Relaxed structures from a DFT study of interstitial Mo at the 30° Shockley partial in Si (Fd-3m)

They can include metastable forms and reference structures, such as a clean host or a free molecule. Learned potentials proposed many of the starting structures, and made any amorphous part.

The defect in the dipole's cell (MoSi576), relaxed in r2SCAN:
577
Lattice="20.5541 -18.8822 0.9265 19.5229 18.8822 -0.7957 0 0 15.3992" pbc="T T T"
Si 11.993 9.031 -0.319
Si 27.569 9.818 -0.254
Si 16.498 5.887 -0.151
Si 25.372 6.694 -0.184
Si 25.356 9.036 -0.187
Si 14.236 9.805 -0.205
Si 14.264 12.169 -0.187
Si 16.547 3.531 -0.084
Si 23.209 3.534 -0.076
Si 23.168 5.887 -0.125
Si 18.722 6.668 -0.122
Si 18.706 9.024 -0.138
Si 20.929 9.809 -0.133
Si 20.94 12.165 -0.104
Si 16.504 12.951 -0.116
Si 23.159 12.953 -0.129
Si 23.196 15.308 -0.064
Si 21.006 2.741 -0.049
Si 16.566 15.311 -0.044
Si 18.807 16.107 -0.018
Si 12.38 -0.412 0.142
Si 18.915 -0.4 0.084
Si 14.55 0.389 0.069
Si 21.119 0.388 0.062
Si 25.757 -2.743 0.247
Si 12.424 -2.779 0.268
Si 28.094 -6.661 0.399
Si 10.29 -6.036 0.438
Si 10.286 -3.727 0.439
Si 30.33 -3.442 0.438
Si 30.33 -5.835 0.498
Si 8.052 -6.73 0.564
Si 5.88 -2.77 0.674
Si 32.624 -2.771 0.803
Si 5.957 -0.39 0.85
Si 3.794 0.412 0.941
Si 39.556 -0.407 1.07
Si 37.363 0.394 1.121
Si 32.976 -0.447 1.156
Si 4.066 2.766 1.163
Si 6.333 3.532 1.244
Si 6.378 5.896 1.319
Si 33.086 3.579 1.439
Si 33.133 5.924 1.471
Si 8.627 6.65 1.518
Si 30.879 2.815 1.598
Si 28.703 6.697 1.617
Si 28.694 9.043 1.645
Si 10.876 9.844 1.579
Si 9.189 -0.625 1.72
Si 10.949 2.694 1.681
Si 13.135 5.88 1.68
Si 26.489 5.925 1.726
Si 15.358 9.028 1.735
Si 28.872 -0.401 1.849
Si 30.994 0.498 1.819
Si 24.338 2.756 1.845
Si 13.172 3.517 1.762
Si 26.517 3.587 1.75
Si 19.84 5.881 1.811
Si 15.366 6.667 1.758
Si 22.056 6.667 1.801
Si 22.036 9.019 1.788
Si 17.59 9.809 1.783
Si 24.251 9.804 1.753
Si 17.61 12.168 1.811
Si 24.254 12.152 1.777
Si 19.839 12.954 1.829
Si 24.485 0.402 1.927
Si 17.676 2.743 1.863
Si 19.892 3.527 1.868
Si 19.891 15.311 1.9
Si 22.116 16.109 1.884
Si 15.596 -0.401 2.042
Si 22.278 -0.398 1.979
Si 11.248 0.368 2.038
Si 17.801 0.39 2.004
Si 17.959 -16.118 2.098
Si 20.186 -15.321 2.08
Si 20.18 -3.536 2.113
Si 15.726 -2.755 2.129
Si 22.398 -2.753 2.116
Si 20.238 -12.964 2.152
Si 15.819 -12.168 2.202
Si 22.469 -12.18 2.168
Si 15.82 -9.816 2.23
Si 22.486 -9.821 2.197
Si 18.036 -9.03 2.193
Si 24.719 -9.042 2.243
Si 18.016 -6.676 2.18
Si 24.709 -6.681 2.221
Si 13.572 -5.908 2.244
Si 20.234 -5.892 2.17
Si 13.528 -3.555 2.193
Si 26.905 -3.536 2.208
Si 26.941 -5.896 2.296
Si 9.172 -2.885 2.33
Si 29.125 -2.706 2.296
Si 29.202 -9.85 2.402
Si 11.39 -9.068 2.35
Si 11.376 -6.729 2.374
Si 31.451 -6.655 2.462
Si 6.943 -5.955 2.503
Si 6.963 -3.617 2.548
Si 33.707 -5.922 2.658
Si 33.761 -3.563 2.729
Si 7.261 0.367 2.698
Si 36.02 -2.772 2.815
Si 2.725 -0.405 2.858
Si 0.537 0.4 2.909
Si 36.27 -0.411 3.038
Si 34.088 0.387 3.108
Si 7.478 2.708 3.151
Si 34.172 2.759 3.315
Si 32.062 6.717 3.423
Si 9.748 3.434 3.537
Si 9.753 5.826 3.477
Si 11.993 9.032 3.532
Si 29.721 3.727 3.579
Si 29.826 6.029 3.562
Si 11.987 6.651 3.577
Si 14.234 9.809 3.65
Si 27.58 9.81 3.588
Mo 29.732 1.365 3.657
Si 14.315 2.736 3.728
Si 27.505 2.871 3.722
Si 16.493 5.882 3.699
Si 23.176 5.886 3.724
Si 18.719 6.665 3.727
Si 25.387 6.678 3.675
Si 18.706 9.022 3.71
Si 25.365 9.027 3.667
Si 20.93 9.809 3.716
Si 14.258 12.176 3.675
Si 20.947 12.166 3.743
Si 16.499 12.954 3.739
Si 23.168 12.954 3.717
Si 27.601 0.449 3.797
Si 21.023 2.743 3.801
Si 16.54 3.525 3.767
Si 23.229 3.533 3.776
Si 16.554 15.313 3.816
Si 23.218 15.311 3.78
Si 18.794 16.107 3.839
Si 18.956 -0.397 3.918
Si 25.49 -0.443 3.914
Si 14.439 0.385 3.949
Si 21.159 0.391 3.897
Si 21.277 -16.114 3.996
Si 16.865 -15.323 4.047
Si 23.519 -15.319 4.022
Si 19.058 -2.751 4.027
Si 12.227 -0.43 4.048
Si 16.91 -12.966 4.113
Si 23.577 -12.961 4.096
Si 19.132 -12.177 4.086
Si 19.143 -9.82 4.115
Si 21.367 -9.037 4.118
Si 21.349 -6.681 4.104
Si 16.905 -5.893 4.106
Si 23.575 -5.904 4.131
Si 16.85 -3.541 4.053
Si 23.521 -3.549 4.066
Si 12.417 -2.776 4.124
Si 25.752 -2.784 4.108
Si 25.819 -12.185 4.161
Si 12.513 -9.832 4.246
Si 25.845 -9.818 4.183
Si 14.718 -9.03 4.166
Si 14.695 -6.681 4.157
Si 28.086 -9.036 4.299
Si 28.095 -6.655 4.251
Si 10.246 -5.917 4.295
Si 10.227 -3.556 4.301
Si 30.343 -3.437 4.281
Si 8.047 -6.725 4.409
Si 30.333 -5.83 4.35
Si 5.922 -2.79 4.514
Si 6.138 -0.428 4.636
Si 32.64 -2.773 4.652
Si 3.932 0.393 4.743
Si 39.501 -0.407 4.949
Si 37.309 0.396 5.015
Si 4.085 2.758 5.002
Si 33.104 -0.481 5.054
Si 6.347 3.522 5.077
Si 6.386 5.89 5.16
Si 33.109 3.613 5.259
Si 33.144 5.949 5.337
Si 31.111 0.546 5.439
Si 8.632 6.648 5.363
Si 10.876 9.846 5.428
Si 10.922 2.68 5.545
Si 30.93 2.827 5.547
Si 13.126 5.869 5.533
Si 28.69 6.714 5.521
Si 28.688 9.054 5.504
Si 13.157 3.501 5.615
Si 26.484 5.915 5.61
Si 15.361 6.658 5.608
Si 22.058 6.665 5.648
Si 15.357 9.02 5.584
Si 22.036 9.017 5.636
Si 17.59 9.804 5.631
Si 24.25 9.802 5.602
Si 24.25 12.149 5.63
Si 17.681 2.743 5.708
Si 24.316 2.753 5.726
Si 19.895 3.527 5.715
Si 26.496 3.572 5.689
Si 19.842 5.881 5.658
Si 17.614 12.163 5.657
Si 19.844 12.953 5.675
Si 19.901 15.31 5.742
Si 22.128 16.11 5.723
Si 15.632 -0.402 5.846
Si 28.998 -0.309 5.801
Si 17.827 0.391 5.823
Si 24.441 0.4 5.844
Si 20.181 -15.318 5.934
Si 22.245 -0.403 5.852
Si 17.952 -16.116 5.955
Si 20.235 -12.961 6.004
Si 22.466 -12.173 6.02
Si 22.488 -9.813 6.048
Si 18.039 -9.026 6.045
Si 18.015 -6.674 6.035
Si 20.232 -5.892 6.023
Si 13.535 -3.558 6.042
Si 20.175 -3.538 5.965
Si 15.732 -2.756 5.97
Si 22.392 -2.756 5.973
Si 11.091 0.348 5.987
Si 15.83 -12.157 6.057
Si 15.824 -9.808 6.084
Si 24.722 -9.032 6.095
Si 24.718 -6.668 6.072
Si 13.577 -5.911 6.086
Si 26.954 -5.878 6.15
Si 26.93 -3.509 6.07
Si 29.16 -2.663 6.128
Si 11.389 -9.072 6.177
Si 11.38 -6.734 6.174
Si 29.203 -9.851 6.25
Si 31.448 -6.653 6.317
Si 9.146 -2.874 6.307
Si 6.938 -5.959 6.356
Si 6.946 -3.622 6.426
Si 33.699 -5.906 6.522
Si 33.741 -3.54 6.604
Si 7.098 0.395 6.649
Si 36.007 -2.767 6.678
Si 2.785 -0.402 6.653
Si 0.592 0.4 6.717
Si 9.146 -0.622 6.961
Si 36.228 -0.409 6.956
Si 7.45 2.726 7.021
Si 34.039 0.402 7.053
Si 34.162 2.776 7.158
Si 9.746 5.831 7.33
Si 32.025 6.719 7.281
Si 9.733 3.443 7.392
Si 29.808 3.605 7.448
Si 29.812 5.946 7.422
Si 11.984 6.651 7.428
Si 11.994 9.031 7.38
Si 27.566 9.823 7.438
Si 16.499 5.885 7.547
Si 25.37 6.689 7.536
Si 25.356 9.033 7.523
Si 14.236 9.805 7.496
Si 14.266 12.17 7.518
Si 14.329 2.735 7.573
Si 27.635 2.779 7.584
Si 16.548 3.53 7.613
Si 23.202 3.532 7.641
Si 23.165 5.885 7.578
Si 18.723 6.666 7.576
Si 18.708 9.023 7.56
Si 20.93 9.807 7.566
Si 20.942 12.164 7.593
Si 16.507 12.949 7.584
Si 23.161 12.952 7.568
Si 23.198 15.308 7.633
Si 27.79 0.432 7.671
Si 21.001 2.741 7.66
Si 16.57 15.307 7.657
Si 18.812 16.106 7.684
Si 21.29 -16.114 7.838
Si 12.381 -0.412 7.84
Si 18.913 -0.4 7.779
Si 25.6 -0.393 7.755
Si 14.551 0.388 7.766
Si 21.116 0.387 7.76
Si 16.863 -15.319 7.902
Si 23.53 -15.322 7.861
Si 23.582 -12.963 7.939
Si 19.135 -12.174 7.939
Si 16.84 -3.539 7.905
Si 23.532 -3.537 7.915
Si 19.048 -2.753 7.879
Si 16.914 -12.962 7.968
Si 25.825 -12.192 8.005
Si 19.147 -9.817 7.966
Si 25.847 -9.823 8.03
Si 14.708 -9.033 8.018
Si 21.371 -9.032 7.97
Si 14.683 -6.684 8.011
Si 21.355 -6.675 7.953
Si 16.894 -5.892 7.958
Si 23.581 -5.894 7.981
Si 12.424 -2.78 7.966
Si 25.757 -2.744 7.953
Si 12.494 -9.818 8.1
Si 28.086 -9.041 8.148
Si 28.092 -6.66 8.103
Si 10.29 -6.036 8.137
Si 10.286 -3.728 8.137
Si 30.328 -3.438 8.136
Si 30.325 -5.831 8.202
Si 8.05 -6.727 8.255
Si 5.882 -2.771 8.37
Si 32.6 -2.714 8.519
Si 5.96 -0.39 8.545
Si 3.799 0.412 8.635
Si 39.59 -0.412 8.776
Si 37.41 0.395 8.835
Si 4.067 2.767 8.861
Si 6.335 3.532 8.942
Si 32.831 -0.37 8.957
Si 6.379 5.896 9.018
Si 33.112 3.601 9.128
Si 33.134 5.942 9.181
Si 8.628 6.649 9.217
Si 28.684 6.744 9.335
Si 28.68 9.075 9.346
Si 10.877 9.842 9.277
Si 9.189 -0.625 9.416
Si 10.949 2.694 9.379
Si 30.896 2.892 9.374
Si 13.135 5.879 9.378
Si 26.493 5.909 9.446
Si 15.361 9.023 9.433
Si 13.172 3.516 9.46
Si 26.526 3.556 9.504
Si 19.837 5.881 9.511
Si 15.367 6.663 9.456
Si 22.053 6.667 9.502
Si 22.035 9.02 9.488
Si 17.592 9.806 9.482
Si 24.249 9.81 9.455
Si 17.614 12.164 9.51
Si 24.253 12.156 9.478
Si 19.842 12.952 9.528
Si 28.824 -0.371 9.645
Si 17.67 2.742 9.564
Si 24.332 2.749 9.562
Si 19.883 3.527 9.572
Si 19.897 15.308 9.599
Si 22.121 16.109 9.582
Si 15.594 -0.401 9.74
Si 22.254 -0.401 9.684
Si 11.248 0.367 9.736
Si 17.798 0.39 9.701
Si 24.451 0.394 9.654
Si 17.971 -16.116 9.797
Si 20.194 -15.318 9.779
Si 20.177 -3.537 9.813
Si 15.725 -2.755 9.828
Si 22.393 -2.754 9.818
Si 20.244 -12.961 9.852
Si 15.822 -12.159 9.906
Si 22.473 -12.177 9.868
Si 15.822 -9.81 9.932
Si 22.488 -9.818 9.897
Si 18.038 -9.027 9.893
Si 24.721 -9.039 9.944
Si 18.016 -6.675 9.88
Si 24.711 -6.677 9.922
Si 13.571 -5.906 9.944
Si 20.233 -5.892 9.87
Si 13.528 -3.553 9.893
Si 26.903 -3.524 9.918
Si 30.892 0.622 9.943
Si 26.942 -5.888 9.999
Si 9.173 -2.884 10.029
Si 29.126 -2.699 9.995
Si 29.203 -9.851 10.101
Si 11.386 -9.063 10.054
Si 11.376 -6.726 10.074
Si 31.453 -6.657 10.159
Si 6.943 -5.954 10.2
Si 6.964 -3.616 10.246
Si 33.704 -5.907 10.355
Si 33.75 -3.542 10.424
Si 7.26 0.365 10.397
Si 36.02 -2.776 10.511
Si 2.745 -0.406 10.558
Si 0.565 0.4 10.61
Si 36.304 -0.421 10.73
Si 34.135 0.379 10.805
Si 7.478 2.707 10.851
Si 34.197 2.761 11.005
Si 32.027 6.713 11.126
Si 9.748 3.433 11.236
Si 9.753 5.824 11.176
Si 11.994 9.029 11.229
Si 29.787 3.722 11.264
Si 29.784 6.031 11.255
Si 11.988 6.648 11.276
Si 14.235 9.806 11.343
Si 27.573 9.828 11.294
Si 14.312 2.736 11.428
Si 27.645 2.776 11.419
Si 16.492 5.881 11.399
Si 23.173 5.887 11.425
Si 18.717 6.665 11.428
Si 25.381 6.684 11.376
Si 18.706 9.022 11.411
Si 25.362 9.034 11.368
Si 20.929 9.809 11.416
Si 14.261 12.173 11.362
Si 20.948 12.166 11.443
Si 16.502 12.949 11.435
Si 23.168 12.959 11.417
Si 27.692 0.407 11.537
Si 21.014 2.742 11.503
Si 16.536 3.524 11.467
Si 23.219 3.533 11.481
Si 16.558 15.308 11.508
Si 23.219 15.314 11.481
Si 18.798 16.105 11.535
Si 18.944 -0.398 11.62
Si 25.52 -0.396 11.612
Si 14.439 0.386 11.649
Si 21.142 0.389 11.601
Si 21.283 -16.114 11.696
Si 16.883 -15.317 11.744
Si 23.523 -15.319 11.722
Si 19.054 -2.751 11.727
Si 12.227 -0.429 11.747
Si 16.918 -12.961 11.812
Si 23.58 -12.96 11.796
Si 19.137 -12.173 11.785
Si 19.146 -9.816 11.815
Si 21.37 -9.034 11.818
Si 21.351 -6.677 11.803
Si 16.903 -5.893 11.806
Si 23.577 -5.898 11.831
Si 16.848 -3.541 11.753
Si 23.525 -3.541 11.765
Si 12.417 -2.775 11.824
Si 25.744 -2.744 11.805
Si 25.821 -12.186 11.861
Si 12.508 -9.837 11.947
Si 25.846 -9.819 11.882
Si 14.713 -9.03 11.866
Si 14.693 -6.681 11.857
Si 28.095 -6.659 11.95
Si 28.086 -9.039 11.998
Si 10.245 -5.913 11.996
Si 30.333 -5.838 12.046
Si 10.227 -3.553 12.002
Si 30.345 -3.449 11.983
Si 8.043 -6.713 12.112
Si 5.924 -2.792 12.216
Si 32.635 -2.741 12.346
Si 6.143 -0.43 12.34
Si 3.938 0.392 12.449
Si 30.938 0.614 12.411
Si 39.526 -0.41 12.642
Si 32.994 -0.409 12.695
Si 37.344 0.395 12.695
Si 4.086 2.757 12.703
Si 6.348 3.521 12.777
Si 6.387 5.889 12.86
Si 33.128 3.606 12.956
Si 33.139 5.944 13.026
Si 30.925 2.863 13.086
Si 8.633 6.646 13.062
Si 10.877 9.841 13.126
Si 10.921 2.68 13.246
Si 13.125 5.87 13.233
Si 28.686 6.736 13.208
Si 28.683 9.069 13.207
Si 13.155 3.502 13.317
Si 26.527 3.555 13.337
Si 26.491 5.909 13.294
Si 15.36 6.658 13.307
Si 22.055 6.668 13.349
Si 15.357 9.021 13.281
Si 22.035 9.02 13.337
Si 17.59 9.804 13.332
Si 24.247 9.81 13.299
Si 24.248 12.155 13.33
Si 28.981 -0.348 13.382
Si 17.676 2.744 13.408
Si 24.332 2.748 13.41
Si 19.888 3.528 13.414
Si 19.84 5.882 13.359
Si 17.614 12.164 13.357
Si 19.843 12.953 13.375
Si 19.899 15.31 13.442
Si 22.127 16.111 13.424
Si 15.63 -0.402 13.549
Si 17.824 0.392 13.527
Si 24.426 0.393 13.525
Si 20.185 -15.317 13.634
Si 22.235 -0.403 13.55
Si 17.959 -16.118 13.653
Si 20.238 -12.96 13.703
Si 22.468 -12.173 13.72
Si 22.488 -9.814 13.747
Si 18.038 -9.027 13.744
Si 18.014 -6.675 13.734
Si 20.23 -5.893 13.722
Si 13.534 -3.557 13.742
Si 20.174 -3.539 13.665
Si 15.731 -2.755 13.671
Si 22.389 -2.755 13.67
Si 11.091 0.349 13.688
Si 15.826 -12.158 13.75
Si 15.822 -9.809 13.781
Si 24.722 -9.033 13.795
Si 24.717 -6.67 13.77
Si 13.577 -5.909 13.787
Si 26.952 -5.878 13.845
Si 26.921 -3.509 13.76
Si 29.155 -2.681 13.83
Si 29.204 -9.854 13.948
Si 11.387 -9.069 13.876
Si 11.38 -6.732 13.874
Si 31.45 -6.659 14.011
Si 9.146 -2.873 14.008
Si 6.937 -5.957 14.063
Si 6.946 -3.621 14.13
Si 33.702 -5.917 14.206
Si 33.749 -3.556 14.277
Si 36.009 -2.774 14.366
Si 2.784 -0.402 14.358
Si 0.59 0.399 14.422
Si 7.098 0.395 14.353
Si 36.222 -0.412 14.597
Si 9.146 -0.621 14.664
Si 34.04 0.414 14.656
Si 7.45 2.726 14.722
Si 34.159 2.774 14.866
Si 9.746 5.831 15.031
Si 32.026 6.711 14.972
Si 9.732 3.443 15.093
Si 29.825 3.563 15.074
Si 29.821 5.914 15.079
Si 11.984 6.651 15.128
Si 27.643 2.772 15.248
Si 27.825 0.426 15.307
Si 14.328 2.736 15.275
Si 25.623 -0.393 15.413
Si 21.289 -16.115 15.54
Si 16.861 -15.321 15.599
Si 23.53 -15.323 15.562
Si 23.582 -12.964 15.639
Si 19.133 -12.176 15.636
Si 16.841 -3.539 15.605
Si 23.533 -3.536 15.61
Si 19.049 -2.753 15.579
Si 16.912 -12.964 15.661
Si 25.825 -12.193 15.705
Si 19.146 -9.818 15.664
Si 25.847 -9.824 15.729
Si 14.707 -9.036 15.716
Si 21.37 -9.033 15.669
Si 14.683 -6.686 15.71
Si 21.355 -6.676 15.652
Si 16.893 -5.893 15.658
Si 23.582 -5.894 15.679
Si 12.494 -9.824 15.796
Si 28.086 -9.042 15.845
